Relaxed structures: Pnma NiSi(001) on P-4m2 HgCdTe2(001) [zincblende (100)]

8 cells of NiSi(001) on 6 of HgCdTe2(001), with [010] along [110]; the film is strained by −2.1% and −4.3% in the plane and +4.1% along its normal. The learned potential PET-MAD placed the film on the substrate, for up to three pairs of terminations. DFT then relaxed up to 6 Å on each side of the interface, with the rest of the substrate held and the rest of the film rigid, and the same atoms of each slab alone.

The interface (24 Cd, 24 Hg, 80 Ni, 80 Si and 48 Te atoms), relaxed in r2SCAN+rVV10:
256
Lattice="4.6089 4.6089 0 -13.8267 13.8267 0 0 0 51.84" pbc="T T F"
Hg 0.001 0.001 6.563
Hg -4.608 4.61 6.563
Hg -9.217 9.219 6.563
Te -0.002 2.632 6.681
Te 0.002 6.585 6.67
Te -4.611 7.241 6.681
Te -4.607 11.194 6.67
Te -9.22 11.85 6.681
Te -9.216 15.803 6.67
Cd -2.3 6.905 8.371
Cd 2.303 6.905 8.374
Cd -6.909 11.514 8.371
Cd -2.306 11.514 8.374
Cd -11.518 16.123 8.371
Cd -6.915 16.123 8.374
Te -2.317 4.601 10.005
Te 2.315 4.601 10.006
Te -6.926 9.21 10.005
Te -2.294 9.21 10.006
Te -11.534 13.819 10.005
Te -6.903 13.819 10.006
Hg 0 0 11.653
Hg -4.609 4.609 11.653
Hg 0 4.609 11.653
Hg -9.218 9.218 11.653
Hg -4.609 9.218 11.653
Hg -9.218 13.827 11.653
Te 0 2.304 13.299
Te -4.609 6.913 13.299
Te 0 6.913 13.299
Te -9.218 11.522 13.299
Te -4.609 11.522 13.299
Te -9.218 16.131 13.299
Cd -2.305 2.304 14.931
Cd 2.304 2.304 14.931
Cd -6.913 6.913 14.931
Cd -2.304 6.913 14.931
Cd -11.522 11.522 14.931
Cd -6.913 11.522 14.931
Te -2.304 4.609 16.562
Te 2.304 4.609 16.562
Te -6.913 9.218 16.562
Te -2.304 9.218 16.562
Te -11.522 13.827 16.562
Te -6.913 13.827 16.562
Hg 0 0 18.208
Hg -4.609 4.609 18.208
Hg 0 4.609 18.208
Hg -9.218 9.218 18.208
Hg -4.609 9.218 18.208
Hg -9.218 13.827 18.208
Te 0 2.304 19.854
Te -4.609 6.913 19.854
Te 0 6.913 19.854
Te -9.218 11.522 19.854
Te -4.609 11.522 19.854
Te -9.218 16.131 19.854
Cd -2.305 2.304 21.486
Cd 2.304 2.304 21.486
Cd -6.913 6.913 21.486
Cd -2.304 6.913 21.486
Cd -11.522 11.522 21.486
Cd -6.913 11.522 21.486
Te -2.304 4.609 23.118
Te 2.304 4.609 23.118
Te -6.913 9.218 23.118
Te -2.304 9.218 23.118
Te -11.522 13.827 23.118
Te -6.913 13.827 23.118
Hg 0 0 24.764
Hg -4.609 4.609 24.764
Hg 0 4.609 24.764
Hg -9.218 9.218 24.764
Hg -4.609 9.218 24.764
Hg -9.218 13.827 24.764
Te -0.209 2.285 26.401
Te 0.026 6.92 26.419
Te -4.768 6.955 26.392
Te -9.09 11.521 26.434
Te -4.674 11.489 26.416
Te -9.34 16.133 26.383
Cd -2.398 7.161 27.836
Cd -6.942 16.062 27.795
Cd 2.14 2.415 27.942
Cd -2.467 11.658 28.133
Cd 2.175 6.595 28.301
Cd -6.833 11.19 28.255
Te -1.94 4.658 29.285
Te -12.005 13.831 29.4
Te -6.489 13.798 29.377
Te -1.746 9.351 29.565
Hg -9.324 12.745 29.901
Te 1.921 4.294 30.09
Te -7.194 9.067 30.132
Hg -3.868 6.497 30.43
Hg -0.356 1.969 30.601
Si -1.539 4.325 31.843
Si -2.589 9.955 31.939
Si -6.176 13.543 31.925
Si -11.746 14.563 31.932
Si -5.484 8.279 32.006
Si -10.042 17.349 31.982
Si -8.844 11.665 32.088
Si 0.406 7.05 32.184
Ni 0.616 4.803 32.529
Ni -3.267 7.93 32.604
Ni -8.617 9.427 32.556
Ni -12.438 12.539 32.604
Ni -1.973 2.248 32.661
Ni -5.173 6.041 32.652
Ni -6.629 11.458 32.694
Ni -9.767 15.187 32.656
Ni 0.093 0.773 33.063
Ni -7.206 7.317 33.147
Ni -4.537 10 33.115
Ni 2.041 2.689 33.196
Ni -3.373 4.239 33.233
Ni -1.429 6.18 33.167
Ni -10.622 10.8 33.224
Ni -8.017 13.413 33.291
Si -1.123 8.519 33.51
Si -10.341 13.11 33.582
Si -0.081 2.908 33.833
Si 2.481 4.929 33.791
Si -6.772 9.565 33.844
Si -4.726 12.13 33.769
Si -3.51 6.315 34.077
Si -8.113 15.523 34.054
Si -0.099 5.267 34.732
Si -12.843 13.339 34.742
Si -2.443 2.906 34.805
Si -5.925 6.407 34.797
Si -3.618 8.716 34.763
Si -9.313 9.854 34.763
Si -7.053 12.114 34.84
Si -10.504 15.583 34.808
Ni -0.076 7.488 35.38
Ni -9.298 12.081 35.422
Ni 1.101 1.699 35.469
Ni -2.332 5.136 35.526
Ni -3.524 10.915 35.452
Ni -6.941 14.352 35.523
Ni 3.398 3.976 35.55
Ni -5.801 8.601 35.561
Ni -0.601 3.448 36.088
Ni 1.66 5.717 36.109
Ni -1.803 9.185 36.072
Ni -7.557 10.313 36.13
Ni -5.213 12.659 36.094
Ni -11.036 13.772 36.087
Ni -4.073 6.886 36.182
Ni -8.669 16.121 36.172
Si -0.711 1.21 36.776
Si 1.598 3.49 36.805
Si -4.187 4.642 36.769
Si -1.834 6.976 36.777
Si -7.622 8.089 36.798
Si -5.314 10.433 36.789
Si -11.052 11.57 36.793
Si -8.802 13.869 36.762
Si -1.755 4.548 37.689
Si 0.549 6.853 37.689
Si -5.212 8.005 37.689
Si -2.908 10.309 37.689
Si -8.669 11.462 37.689
Si -6.364 13.766 37.689
Si -12.125 14.918 37.689
Si -9.821 17.223 37.689
Ni -1.836 2.324 38.367
Ni 0.468 4.628 38.367
Ni -5.293 5.781 38.367
Ni -2.989 8.085 38.367
Ni -8.75 9.237 38.367
Ni -6.445 11.542 38.367
Ni -12.206 12.694 38.367
Ni -9.902 14.998 38.367
Ni -0.108 0.596 39.012
Ni 2.197 2.901 39.012
Ni -3.564 4.053 39.012
Ni -1.26 6.357 39.012
Ni -7.021 7.51 39.012
Ni -4.716 9.814 39.012
Ni -10.478 10.966 39.012
Ni -8.173 13.271 39.012
Si -0.027 2.82 39.69
Si 2.277 5.125 39.69
Si -3.484 6.277 39.69
Si -1.18 8.581 39.69
Si -6.941 9.734 39.69
Si -4.636 12.038 39.69
Si -10.397 13.19 39.69
Si -8.093 15.495 39.69
Si -2.433 2.925 40.574
Si -0.129 5.229 40.574
Si -5.89 6.382 40.574
Si -3.585 8.686 40.574
Si -9.347 9.838 40.574
Si -7.042 12.143 40.574
Si -12.803 13.295 40.574
Si -10.499 15.6 40.574
Ni 1.107 1.691 41.262
Ni 3.411 3.995 41.262
Ni -2.35 5.147 41.262
Ni -0.046 7.452 41.262
Ni -5.807 8.604 41.262
Ni -3.502 10.909 41.262
Ni -9.263 12.061 41.262
Ni -6.959 14.365 41.262
Ni -0.631 3.426 41.875
Ni 1.674 5.731 41.875
Ni -4.087 6.883 41.875
Ni -1.783 9.187 41.875
Ni -7.544 10.34 41.875
Ni -5.239 12.644 41.875
Ni -11.001 13.796 41.875
Ni -8.696 16.101 41.875
Si -0.71 1.201 42.547
Si 1.595 3.506 42.547
Si -4.166 4.658 42.547
Si -1.862 6.962 42.547
Si -7.623 8.114 42.547
Si -5.318 10.419 42.547
Si -11.08 11.571 42.547
Si -8.775 13.876 42.547
Si -1.753 4.549 43.508
Si 0.552 6.853 43.508
Si -5.21 8.005 43.508
Si -2.905 10.31 43.508
Si -8.666 11.462 43.508
Si -6.362 13.767 43.508
Si -12.123 14.919 43.508
Si -9.818 17.223 43.508
Ni -1.847 2.339 44.075
Ni 0.457 4.644 44.075
Ni -5.304 5.796 44.075
Ni -2.999 8.1 44.075
Ni -8.76 9.252 44.075
Ni -6.456 11.557 44.075
Ni -12.217 12.709 44.075
Ni -9.912 15.014 44.075
Ni -0.142 0.633 44.724
Ni 2.163 2.937 44.724
Ni -3.599 4.089 44.724
Ni -1.294 6.394 44.724
Ni -7.055 7.546 44.724
Ni -4.751 9.85 44.724
Ni -10.512 11.003 44.724
Ni -8.207 13.307 44.724
Si -0.035 2.83 45.301
Si 2.269 5.135 45.301
Si -3.492 6.287 45.301
Si -1.188 8.592 45.301
Si -6.949 9.744 45.301
Si -4.644 12.048 45.301
Si -10.405 13.201 45.301
Si -8.101 15.505 45.301

The strained slab of Pnma NiSi(001) alone (80 Ni and 80 Si atoms), relaxed in r2SCAN+rVV10:
160
Lattice="4.6089 4.6089 0 -13.8267 13.8267 0 0 0 26.88" pbc="T T F"
Si 0.885 6.513 6.721
Si -2.573 9.969 6.721
Si -6.026 13.428 6.721
Si -9.482 16.886 6.721
Si -1.944 4.731 6.938
Si -5.402 8.186 6.938
Si -8.858 11.643 6.937
Si -12.314 15.101 6.939
Ni -1.71 2.538 7.461
Ni 0.25 4.499 7.46
Ni -5.168 5.993 7.46
Ni -3.207 7.954 7.46
Ni -8.623 9.45 7.461
Ni -6.664 11.412 7.459
Ni -12.078 12.907 7.461
Ni -10.12 14.87 7.459
Ni -0.31 0.391 7.945
Ni 2.4 3.106 7.928
Ni -3.771 3.846 7.939
Ni -1.059 6.559 7.935
Ni -7.229 7.302 7.937
Ni -4.516 10.014 7.935
Ni -10.681 10.761 7.945
Ni -7.971 13.475 7.927
Si 0.158 2.633 8.618
Si 2.174 5.223 8.601
Si -3.301 6.088 8.618
Si -1.284 8.679 8.601
Si -6.756 9.545 8.618
Si -4.742 12.134 8.601
Si -10.21 13.004 8.618
Si -8.197 15.592 8.601
Si -2.467 2.97 9.578
Si -0.189 5.252 9.576
Si -5.925 6.427 9.577
Si -3.645 8.708 9.577
Si -9.376 9.878 9.58
Si -7.108 12.17 9.574
Si -12.833 13.335 9.581
Si -10.564 15.626 9.573
Ni 3.376 4.021 10.281
Ni -0.083 7.475 10.282
Ni -3.54 10.932 10.281
Ni -6.994 14.392 10.281
Ni 1.095 1.675 10.356
Ni -2.356 5.137 10.356
Ni -5.813 8.594 10.356
Ni -9.276 12.044 10.356
Ni -0.635 3.42 10.911
Ni 1.647 5.741 10.886
Ni -4.093 6.875 10.911
Ni -1.808 9.199 10.886
Ni -7.546 10.336 10.911
Ni -5.269 12.651 10.886
Ni -11.001 13.793 10.911
Ni -8.726 16.107 10.886
Si -0.74 1.194 11.6
Si 1.589 3.518 11.595
Si -4.195 4.65 11.597
Si -1.868 6.977 11.597
Si -7.654 8.109 11.596
Si -5.323 10.432 11.598
Si -11.112 11.566 11.598
Si -8.779 13.887 11.595
Si -1.769 4.55 12.499
Si 0.536 6.854 12.499
Si -5.225 8.006 12.499
Si -2.921 10.311 12.499
Si -8.682 11.463 12.499
Si -6.378 13.767 12.499
Si -12.139 14.92 12.499
Si -9.834 17.224 12.499
Ni -1.85 2.325 13.178
Ni 0.455 4.63 13.178
Ni -5.306 5.782 13.178
Ni -3.002 8.086 13.178
Ni -8.763 9.239 13.178
Ni -6.459 11.543 13.178
Ni -12.22 12.695 13.178
Ni -9.915 15 13.178
Ni -0.121 0.598 13.822
Ni 2.183 2.902 13.822
Ni -3.578 4.054 13.822
Ni -1.273 6.359 13.822
Ni -7.034 7.511 13.822
Ni -4.73 9.815 13.822
Ni -10.491 10.967 13.822
Ni -8.187 13.272 13.822
Si -0.041 2.821 14.5
Si 2.264 5.126 14.5
Si -3.498 6.278 14.5
Si -1.193 8.583 14.5
Si -6.954 9.735 14.5
Si -4.65 12.039 14.5
Si -10.411 13.191 14.5
Si -8.106 15.496 14.5
Si -2.447 2.926 15.384
Si -0.142 5.231 15.384
Si -5.903 6.383 15.384
Si -3.599 8.687 15.384
Si -9.36 9.84 15.384
Si -7.056 12.144 15.384
Si -12.817 13.296 15.384
Si -10.512 15.601 15.384
Ni 1.093 1.692 16.072
Ni 3.398 3.997 16.072
Ni -2.363 5.149 16.072
Ni -0.059 7.453 16.072
Ni -5.82 8.605 16.072
Ni -3.516 10.91 16.072
Ni -9.277 12.062 16.072
Ni -6.972 14.367 16.072
Ni -0.644 3.428 16.685
Ni 1.66 5.732 16.685
Ni -4.101 6.884 16.685
Ni -1.796 9.189 16.685
Ni -7.557 10.341 16.685
Ni -5.253 12.645 16.685
Ni -11.014 13.797 16.685
Ni -8.71 16.102 16.685
Si -0.723 1.202 17.358
Si 1.581 3.507 17.358
Si -4.18 4.659 17.358
Si -1.875 6.964 17.358
Si -7.636 8.116 17.358
Si -5.332 10.42 17.358
Si -11.093 11.572 17.358
Si -8.789 13.877 17.358
Si -1.766 4.55 18.318
Si 0.538 6.854 18.318
Si -5.223 8.007 18.318
Si -2.919 10.311 18.318
Si -8.68 11.463 18.318
Si -6.375 13.768 18.318
Si -12.136 14.92 18.318
Si -9.832 17.224 18.318
Ni -1.86 2.34 18.886
Ni 0.444 4.645 18.886
Ni -5.317 5.797 18.886
Ni -3.013 8.101 18.886
Ni -8.774 9.254 18.886
Ni -6.469 11.558 18.886
Ni -12.23 12.71 18.886
Ni -9.926 15.015 18.886
Ni -0.155 0.634 19.534
Ni 2.149 2.938 19.534
Ni -3.612 4.09 19.534
Ni -1.308 6.395 19.534
Ni -7.069 7.547 19.534
Ni -4.764 9.852 19.534
Ni -10.525 11.004 19.534
Ni -8.221 13.308 19.534
Si -0.049 2.832 20.112
Si 2.256 5.136 20.112
Si -3.506 6.288 20.112
Si -1.201 8.593 20.112
Si -6.962 9.745 20.112
Si -4.658 12.05 20.112
Si -10.419 13.202 20.112
Si -8.114 15.506 20.112
